Relaxed structures from a DFT study of Cu on Cd's site at the intrinsic stacking fault on (111) in CdTe (F-43m)

They can include metastable forms and reference structures, such as a clean host or a free molecule. Learned potentials proposed many of the starting structures, and made any amorphous part.

A guest at one site (Cd59CuTe60, charge -1), relaxed in r2SCAN:
120
Lattice="13.9106 -8.0313 0 0 16.0625 0 0 0 18.9464" pbc="T T T"
Te 6.956 -4.009 2.838
Te 11.598 -4.018 2.837
Te 0.004 0.003 2.824
Te 4.638 0.003 2.828
Te 9.271 0.003 2.824
Te 2.319 4.017 2.828
Te 6.955 4.018 2.827
Te 11.588 4.014 2.835
Te 0.005 8.03 2.837
Te 4.637 8.029 2.825
Te 9.269 8.03 2.836
Te 2.319 12.055 2.837
Cd 9.274 -5.353 3.786
Cd 2.321 -1.327 3.8
Cd 6.954 -1.328 3.8
Cd 11.589 -1.335 3.781
Cd 0.01 2.675 3.799
Cd 4.638 2.68 3.791
Cd 9.266 2.676 3.797
Cd 2.325 6.689 3.8
Cd 6.949 6.689 3.799
Cd 11.596 6.696 3.781
Cd 0.001 10.71 3.786
Cd 4.637 10.706 3.783
Te 9.274 -5.355 6.627
Te 2.321 -1.316 6.637
Te 6.954 -1.316 6.637
Te 11.592 -1.339 6.622
Te 0.02 2.668 6.637
Te 4.637 2.677 6.615
Te 9.253 2.668 6.635
Te 2.337 6.681 6.637
Te 6.937 6.68 6.636
Te 11.592 6.692 6.621
Te 0 10.709 6.627
Te 4.637 10.71 6.623
Cd 11.602 -6.689 7.581
Cd 4.638 -2.672 7.584
Cd 9.266 -2.672 7.581
Cd 11.583 1.342 7.58
Cd 0.004 5.353 7.583
Cd 9.269 5.352 7.582
Cd 2.319 9.361 7.582
Cd 6.954 9.361 7.581
Cd 0.008 13.392 7.58
Cd 2.343 1.354 7.675
Cd 6.931 1.354 7.676
Cd 4.637 5.325 7.674
Te 11.615 -6.683 10.423
Te 4.635 -2.67 10.423
Te 9.249 -2.663 10.423
Te 11.565 1.348 10.422
Te 0.006 5.348 10.422
Te 9.264 5.348 10.421
Te 2.319 9.341 10.424
Te 6.95 9.341 10.424
Te 0.021 13.4 10.423
Te 2.504 1.445 10.488
Te 6.764 1.447 10.489
Te 4.635 5.137 10.487
Cd 11.594 -1.343 11.35
Cd 2.333 -1.24 11.332
Cd 6.937 -1.239 11.33
Cd 0.092 2.639 11.331
Cd 9.177 2.638 11.329
Cd 2.395 6.627 11.331
Cd 6.875 6.627 11.331
Cd 11.586 6.688 11.349
Cu 4.632 2.678 11.369
Cd 13.908 2.676 11.352
Cd 4.634 10.712 11.351
Cd 9.271 10.706 11.353
Te 4.637 2.678 13.984
Te 9.272 -5.355 14.205
Te 2.318 -1.322 14.196
Te 6.953 -1.323 14.195
Te 11.591 -1.34 14.203
Te 0.014 2.669 14.195
Te 9.258 2.669 14.193
Te 2.33 6.684 14.195
Te 6.939 6.684 14.195
Te 11.59 6.691 14.202
Te -0.001 10.708 14.205
Te 4.635 10.709 14.205
Cd 11.605 -6.688 15.139
Cd 4.636 -2.664 15.127
Cd 9.26 -2.669 15.139
Cd 11.577 1.345 15.138
Cd 2.399 1.386 15.102
Cd 6.875 1.384 15.102
Cd 0.009 5.347 15.127
Cd 4.635 5.261 15.103
Cd 9.261 5.347 15.125
Cd 2.318 9.354 15.14
Cd 6.953 9.354 15.14
Cd 0.011 13.394 15.138
Te 11.593 -6.693 17.989
Te 4.637 -2.674 17.982
Te 9.273 -2.677 17.99
Te 2.329 1.346 17.962
Te 6.945 1.346 17.961
Te 11.591 1.339 17.988
Te 4.636 5.344 17.963
Te 0.001 5.354 17.981
Te 9.272 5.354 17.98
Te 2.318 9.371 17.99
Te 6.954 9.37 17.99
Te 0 13.387 17.989
Cd 6.952 -4.013 18.939
Cd 11.595 -4.014 18.938
Cd 0.015 0.009 18.923
Cd 4.637 0.006 18.932
Cd 9.258 0.009 18.923
Cd 2.322 4.014 18.932
Cd 6.951 4.014 18.931
Cd 11.588 4.018 18.937
Cd -0.001 8.028 18.938
Cd 4.636 8.015 18.924
Cd 9.273 8.028 18.938
Cd 2.321 12.05 18.939

A guest at one site (Cd59CuTe60, charge -1), relaxed in r2SCAN:
120
Lattice="13.9106 -8.0313 0 0 16.0625 0 0 0 18.9464" pbc="T T T"
Cd 11.601 -4.02 0.019
Cd 0 0.002 0.016
Cd 4.635 0.002 0.016
Cd 9.269 0.001 -0.002
Cd 2.318 4.014 0.016
Cd 6.945 4.011 0.018
Cd 2.318 12.058 0.017
Te 6.956 -4.013 2.837
Te 0.011 0.006 2.847
Te 4.626 0.006 2.847
Te 9.273 -0.001 2.837
Te 2.318 4.004 2.847
Te 11.591 4.018 2.836
Te 0.001 8.031 2.837
Te 4.635 8.031 2.837
Te 9.274 8.031 2.837
Te 11.615 -4.029 2.857
Te 6.932 4.002 2.857
Te 2.318 12.073 2.855
Cd 9.278 -5.349 3.79
Cd 6.941 -1.33 3.792
Cd 11.591 -1.345 3.79
Cd 9.269 2.682 3.789
Cd 2.318 6.677 3.793
Cd 6.956 6.686 3.789
Cd 11.605 6.702 3.791
Cd 0.005 10.711 3.788
Cd 4.631 10.71 3.789
Cd 2.318 -1.321 3.887
Cd 0.018 2.667 3.887
Cd 4.62 2.667 3.888
Te 9.299 -5.367 6.628
Te 11.616 -1.355 6.628
Te 6.948 -1.334 6.627
Te 9.248 2.665 6.628
Te 2.318 6.684 6.626
Te 6.931 6.677 6.628
Te 11.599 6.697 6.626
Te 0.002 10.736 6.627
Te 4.635 10.737 6.627
Te 2.318 -1.123 6.695
Te 0.184 2.57 6.695
Te 4.451 2.569 6.696
Cd 11.687 -6.659 7.539
Cd 4.559 -2.611 7.537
Cd 6.86 1.373 7.537
Cd 0.018 5.254 7.538
Cd 4.619 5.254 7.537
Cd 0.077 13.45 7.535
Cd 9.271 -2.676 7.552
Cu 2.316 1.34 7.564
Cd 11.592 1.338 7.556
Cd 9.275 5.355 7.552
Cd 2.319 9.367 7.551
Cd 6.955 9.37 7.556
Te 2.319 1.339 10.187
Te 11.606 -6.684 10.402
Te 4.622 -2.669 10.401
Te 9.271 -2.675 10.407
Te 6.941 1.347 10.401
Te 11.592 1.339 10.41
Te 0 5.337 10.401
Te 4.636 5.338 10.401
Te 9.275 5.356 10.406
Te 2.318 9.367 10.405
Te 6.955 9.37 10.41
Te 0.014 13.394 10.399
Cd 9.286 -5.358 11.348
Cd 6.943 -1.332 11.337
Cd 11.602 -1.347 11.348
Cd 2.318 -1.244 11.309
Cd 0.082 2.629 11.312
Cd 4.556 2.63 11.312
Cd 9.26 2.673 11.348
Cd 2.318 6.679 11.337
Cd 6.944 6.684 11.348
Cd 11.604 6.699 11.336
Cd 0.003 10.722 11.347
Cd 4.633 10.721 11.347
Te 9.276 -5.355 14.202
Te 2.318 -1.325 14.176
Te 6.957 -1.339 14.196
Te 11.595 -1.34 14.202
Te 0.011 2.671 14.178
Te 4.625 2.671 14.177
Te 9.27 2.677 14.202
Te 2.318 6.695 14.196
Te 6.951 6.691 14.202
Te 11.589 6.692 14.195
Te 0 10.713 14.201
Te 4.635 10.713 14.201
Cd 11.605 -6.69 15.142
Cd 4.627 -2.666 15.141
Cd 6.941 1.341 15.142
Cd 11.592 1.339 15.148
Cd 0.004 5.342 15.142
Cd 4.631 5.342 15.142
Cd 6.954 9.371 15.148
Cd 0.008 13.397 15.141
Cd 9.274 -2.677 15.154
Cd 2.318 1.338 15.16
Cd 9.273 5.355 15.153
Cd 2.318 9.371 15.153
Te 11.596 -6.692 17.989
Te 4.634 -2.672 17.988
Te 9.28 -2.681 17.999
Te 2.318 1.338 18
Te 6.95 1.339 17.989
Te 11.592 1.339 17.992
Te 0.002 5.35 17.989
Te 4.634 5.35 17.989
Te 9.266 5.351 17.998
Te 2.317 9.378 17.998
Te 6.954 9.37 17.992
Te 0.001 13.39 17.988
Cd 6.952 -4.012 18.944
Cd 11.594 4.019 18.944
Cd 0.001 8.028 18.944
Cd 4.634 8.028 18.944
Cd 9.276 8.033 18.944

A guest at one site (Cd59CuTe60, charge -1), relaxed in r2SCAN:
120
Lattice="13.9106 -8.0313 0 0 16.0625 0 0 0 18.9464" pbc="T T T"
Te 6.953 -4.014 2.828
Te 11.592 -4.016 2.825
Te 0.008 0.006 2.794
Te 4.626 0.006 2.794
Te 9.27 0 2.828
Te 2.317 4.005 2.794
Te 6.953 4.015 2.825
Te 11.592 4.018 2.828
Te 0 8.03 2.828
Te 4.634 8.03 2.828
Te 9.274 8.031 2.827
Te 2.317 12.049 2.825
Cd 9.274 -5.353 3.777
Cd 2.317 -1.329 3.766
Cd 6.937 -1.329 3.765
Cd 11.59 -1.34 3.777
Cd 0.006 2.673 3.766
Cd 4.628 2.673 3.766
Cd 9.271 2.679 3.777
Cd 2.317 6.674 3.765
Cd 6.954 6.691 3.777
Cd 11.608 6.703 3.765
Cd 0.001 10.71 3.777
Cd 4.633 10.709 3.777
Te 9.276 -5.355 6.622
Te 2.317 -1.336 6.609
Te 6.946 -1.334 6.614
Te 11.593 -1.34 6.622
Te 0.001 2.676 6.609
Te 4.633 2.676 6.609
Te 9.269 2.676 6.622
Te 2.317 6.684 6.615
Te 6.951 6.691 6.622
Te 11.598 6.697 6.614
Te -0.001 10.712 6.622
Te 4.635 10.712 6.622
Cd 11.6 -6.69 7.589
Cd 4.628 -2.67 7.589
Cd 9.266 -2.673 7.573
Cd 2.317 1.339 7.581
Cd 6.945 1.342 7.589
Cd 11.591 1.339 7.578
Cd 0.001 5.345 7.589
Cd 4.633 5.345 7.589
Cd 9.278 5.358 7.573
Cd 2.317 9.363 7.573
Cd 6.954 9.37 7.578
Cd 0.005 13.392 7.589
Te 11.611 -6.682 10.431
Te 4.616 -2.665 10.431
Te 9.267 -2.674 10.417
Te 2.317 1.339 10.409
Te 6.934 1.349 10.431
Te 11.591 1.339 10.423
Te 0 5.332 10.431
Te 4.634 5.332 10.431
Te 9.277 5.357 10.417
Te 2.317 9.365 10.417
Te 6.954 9.37 10.423
Te 0.017 13.398 10.431
Cd 9.281 -5.356 11.375
Cd 6.946 -1.334 11.381
Cd 11.596 -1.345 11.375
Cd 9.264 2.676 11.375
Cd 2.317 6.684 11.382
Cd 6.948 6.686 11.375
Cd 11.598 6.697 11.381
Cd 0.001 10.717 11.376
Cd 4.633 10.717 11.376
Cd 2.317 -1.309 11.47
Cd 0.024 2.663 11.47
Cd 4.61 2.663 11.47
Te 9.297 -5.363 14.218
Te 11.611 -1.355 14.218
Te 6.943 -1.332 14.22
Te 9.248 2.668 14.218
Te 2.317 6.68 14.22
Te 6.934 6.677 14.218
Te 11.602 6.699 14.22
Te 0.003 10.734 14.218
Te 4.631 10.734 14.218
Te 2.317 -1.122 14.284
Te 0.186 2.569 14.284
Te 4.448 2.569 14.284
Cd 11.685 -6.653 15.122
Cd 9.265 -2.673 15.141
Cd 4.554 -2.615 15.122
Cd 11.591 1.338 15.142
Cd 6.86 1.379 15.122
Cd 0.011 5.253 15.122
Cd 4.624 5.253 15.122
Cd 9.28 5.359 15.141
Cd 2.317 9.361 15.141
Cd 6.954 9.37 15.142
Cd 0.08 13.447 15.122
Cu 2.317 1.339 15.159
Te 2.317 1.339 17.765
Te 11.604 -6.697 17.98
Te 4.632 -2.663 17.98
Te 9.274 -2.678 17.99
Te 6.941 1.334 17.98
Te 11.591 1.339 17.991
Te 0.009 5.345 17.981
Te 4.625 5.345 17.981
Te 9.27 5.353 17.99
Te 2.317 9.373 17.991
Te 6.954 9.37 17.991
Te 0.002 13.4 17.98
Cd 6.942 -4.006 18.924
Cd 11.603 -4.022 18.921
Cd 0.079 0.047 18.879
Cd 4.556 0.046 18.879
Cd 9.259 0.006 18.924
Cd 2.317 3.924 18.879
Cd 6.942 4.009 18.92
Cd 11.603 4.025 18.924
Cd 0.001 8.017 18.924
Cd 4.634 8.017 18.924
Cd 9.286 8.037 18.923
Cd 2.317 12.061 18.921

A guest at one site (Cd59CuTe60, charge -1), relaxed in r2SCAN:
120
Lattice="13.9106 -8.0313 0 0 16.0625 0 0 0 18.9464" pbc="T T T"
Cd 6.948 -4.013 0.004
Cd 11.598 -4.011 0.004
Cd 0.013 0.009 0.008
Cd 9.26 0.008 0.009
Cd 11.587 4.021 0.004
Cd -0.001 8.024 0.004
Cd 4.636 8.016 0.008
Cd 9.274 8.024 0.004
Cd 2.324 12.05 0.004
Cd 4.637 0.019 0.105
Cd 2.337 4.005 0.104
Cd 6.939 4.006 0.105
Te 6.952 -3.988 2.842
Te 11.617 -4.027 2.842
Te 0.01 0.005 2.841
Te 9.265 0.005 2.842
Te 11.567 4.004 2.842
Te 0.023 8.015 2.842
Te 4.638 8.02 2.842
Te 9.252 8.016 2.841
Te 2.321 12.074 2.842
Te 4.637 0.215 2.913
Te 2.503 3.909 2.912
Te 6.769 3.908 2.913
Cd 2.398 -1.276 3.748
Cd 6.876 -1.275 3.747
Cd 0.094 2.713 3.747
Cd 9.18 2.714 3.747
Cd 2.335 6.594 3.748
Cd 6.942 6.593 3.747
Cd 9.274 -5.353 3.765
Cd 11.588 -1.336 3.762
Cu 4.635 2.679 3.778
Cd 11.597 6.695 3.762
Cd 0 10.708 3.765
Cd 4.637 10.702 3.762
Te 4.637 2.677 6.389
Te 9.274 -5.354 6.614
Te 2.321 -1.325 6.606
Te 6.955 -1.325 6.605
Te 11.596 -1.341 6.612
Te 0.013 2.671 6.605
Te 9.261 2.671 6.605
Te 2.331 6.684 6.606
Te 6.945 6.684 6.605
Te 11.589 6.69 6.611
Te 0.001 10.708 6.614
Te 4.637 10.712 6.611
Cd 4.638 -2.662 7.547
Cd 2.399 1.385 7.509
Cd 6.875 1.385 7.509
Cd 0.014 5.346 7.547
Cd 4.638 5.261 7.509
Cd 9.261 5.346 7.547
Cd 11.605 -6.69 7.551
Cd 9.265 -2.668 7.552
Cd 11.58 1.342 7.552
Cd 2.322 9.357 7.551
Cd 6.953 9.357 7.551
Cd 0.01 13.394 7.551
Te 11.595 -6.692 10.407
Te 4.636 -2.676 10.403
Te 9.271 -2.674 10.407
Te 2.329 1.345 10.377
Te 6.944 1.345 10.378
Te 11.588 1.339 10.407
Te 4.636 5.342 10.377
Te 0 5.354 10.403
Te 9.273 5.354 10.404
Te 2.319 9.367 10.407
Te 6.953 9.367 10.407
Te 0.001 13.389 10.407
Cd 9.273 -5.354 11.358
Cd 2.321 -1.324 11.351
Cd 6.951 -1.324 11.352
Cd 11.594 -1.34 11.363
Cd 0.014 2.673 11.351
Cd 4.636 2.677 11.364
Cd 9.259 2.674 11.352
Cd 2.329 6.683 11.351
Cd 6.944 6.683 11.351
Cd 11.589 6.692 11.363
Cd 0 10.709 11.358
Cd 4.636 10.711 11.363
Te 9.273 -5.354 14.206
Te 2.318 -1.333 14.202
Te 6.955 -1.332 14.203
Te 11.6 -1.343 14.213
Te 0.004 2.675 14.203
Te 4.636 2.677 14.21
Te 9.268 2.675 14.203
Te 2.323 6.691 14.203
Te 6.95 6.691 14.203
Te 11.583 6.688 14.212
Te -0.001 10.709 14.206
Te 4.636 10.719 14.212
Cd 11.595 -6.693 15.159
Cd 4.636 -2.663 15.176
Cd 9.272 -2.674 15.16
Cd 2.32 1.341 15.178
Cd 6.951 1.341 15.178
Cd 11.588 1.339 15.16
Cd 0.011 5.348 15.177
Cd 9.261 5.348 15.177
Cd 4.636 5.351 15.178
Cd 2.32 9.368 15.16
Cd 6.952 9.368 15.159
Cd 0 13.389 15.159
Te 11.593 -6.694 17.998
Te 9.274 -2.675 17.999
Te 4.636 -2.649 18.016
Te 2.33 1.345 18.01
Te 6.944 1.345 18.01
Te 11.591 1.337 17.999
Te 0.025 5.34 18.017
Te 4.637 5.342 18.01
Te 9.249 5.34 18.016
Te 2.32 9.37 17.999
Te 6.953 9.37 17.999
Te -0.001 13.388 17.998

A guest at one site (Cd59CuTe60, charge -1), relaxed in r2SCAN:
120
Lattice="13.9106 -8.0313 0 0 16.0625 0 0 0 18.9464" pbc="T T T"
Te -0.001 0 2.6
Te 6.957 -4.017 2.828
Te 11.602 -4.025 2.819
Te 4.622 -0.005 2.819
Te 9.273 0 2.829
Te 2.306 4.007 2.819
Te 6.952 4.014 2.828
Te 11.593 4.03 2.819
Te -0.001 8.034 2.828
Te 4.636 8.031 2.829
Te 9.286 8.026 2.819
Te 2.315 12.061 2.819
Cd 2.236 -1.292 3.718
Cd -0.001 2.583 3.718
Cd 11.672 6.74 3.717
Cd 9.285 -5.361 3.758
Cd 11.593 -1.353 3.761
Cd 6.941 -1.333 3.761
Cd 4.623 2.67 3.758
Cd 9.284 2.686 3.761
Cd 2.315 6.679 3.761
Cd 6.967 6.698 3.761
Cd -0.001 10.723 3.758
Cd 4.624 10.717 3.761
Te 9.276 -5.356 6.61
Te 2.307 -1.333 6.581
Te 6.953 -1.338 6.612
Te 11.591 -1.34 6.612
Te -0.001 2.666 6.581
Te 4.633 2.675 6.61
Te 9.274 2.678 6.612
Te 2.317 6.692 6.612
Te 6.955 6.694 6.613
Te 11.601 6.699 6.58
Te -0.001 10.712 6.61
Te 4.635 10.709 6.612
Cd 11.6 -6.698 7.561
Cd 4.62 -2.668 7.551
Cd 9.272 -2.681 7.566
Cd 2.309 1.334 7.561
Cd 6.951 1.342 7.567
Cd 11.595 1.34 7.566
Cd -0.001 5.336 7.551
Cd 4.637 5.351 7.566
Cd 9.289 5.364 7.551
Cd 2.314 9.371 7.567
Cd 6.957 9.373 7.567
Cd -0.001 13.396 7.561
Te 11.594 -6.695 10.409
Te 4.629 -2.673 10.404
Te 9.272 -2.682 10.416
Te 2.314 1.337 10.409
Te 6.95 1.341 10.417
Te 11.595 1.341 10.416
Te -0.001 5.347 10.404
Te 4.636 5.349 10.416
Te 9.279 5.358 10.404
Te 2.313 9.372 10.416
Te 6.958 9.373 10.417
Te -0.001 13.389 10.409
Cd 9.282 -5.36 11.388
Cd 2.314 -1.337 11.386
Cd 6.951 -1.34 11.369
Cd 11.594 -1.341 11.369
Cd -0.001 2.673 11.385
Cd 4.626 2.671 11.388
Cd 9.273 2.681 11.369
Cd 2.314 6.691 11.369
Cd 6.958 6.691 11.369
Cd 11.595 6.695 11.386
Cd -0.001 10.72 11.387
Cd 4.635 10.712 11.369
Te 9.296 -5.368 14.232
Te 2.306 -1.332 14.222
Te 6.953 -1.34 14.213
Te 11.593 -1.339 14.212
Te -0.001 2.664 14.221
Te 4.612 2.663 14.231
Te 9.272 2.68 14.213
Te 2.315 6.692 14.213
Te 6.956 6.691 14.212
Te 11.602 6.699 14.222
Te -0.001 10.736 14.231
Te 4.637 10.711 14.213
Cd 4.621 -2.669 15.17
Cd 9.271 -2.684 15.165
Cd 6.949 1.343 15.165
Cd 11.597 1.341 15.165
Cd -0.001 5.338 15.17
Cd 4.637 5.348 15.165
Cd 9.287 5.363 15.17
Cd 2.311 9.372 15.165
Cd 6.959 9.374 15.165
Cd 11.608 -6.703 15.263
Cd 2.301 1.329 15.264
Cd -0.001 13.404 15.264
Te 4.625 -2.671 18.004
Te 9.294 -2.693 18.003
Te 6.93 1.328 18.003
Te 11.594 1.364 18.003
Te -0.001 5.342 18.004
Te 4.615 5.339 18.003
Te 9.283 5.36 18.004
Te 2.314 9.396 18.003
Te 6.978 9.359 18.003
Te 11.776 -6.8 18.072
Te 2.131 1.231 18.072
Te -0.001 13.6 18.072
Cu 13.909 -8.031 18.938
Cd 11.605 -4.116 18.908
Cd 6.948 -4.012 18.925
Cd 4.542 0.038 18.908
Cd 9.272 0 18.928
Cd 2.304 3.915 18.908
Cd 6.96 4.019 18.925
Cd 11.671 4.077 18.908
Cd -0.001 8.024 18.925
Cd 4.636 8.032 18.928
Cd 9.366 8.07 18.908
Cd 2.237 12.108 18.908
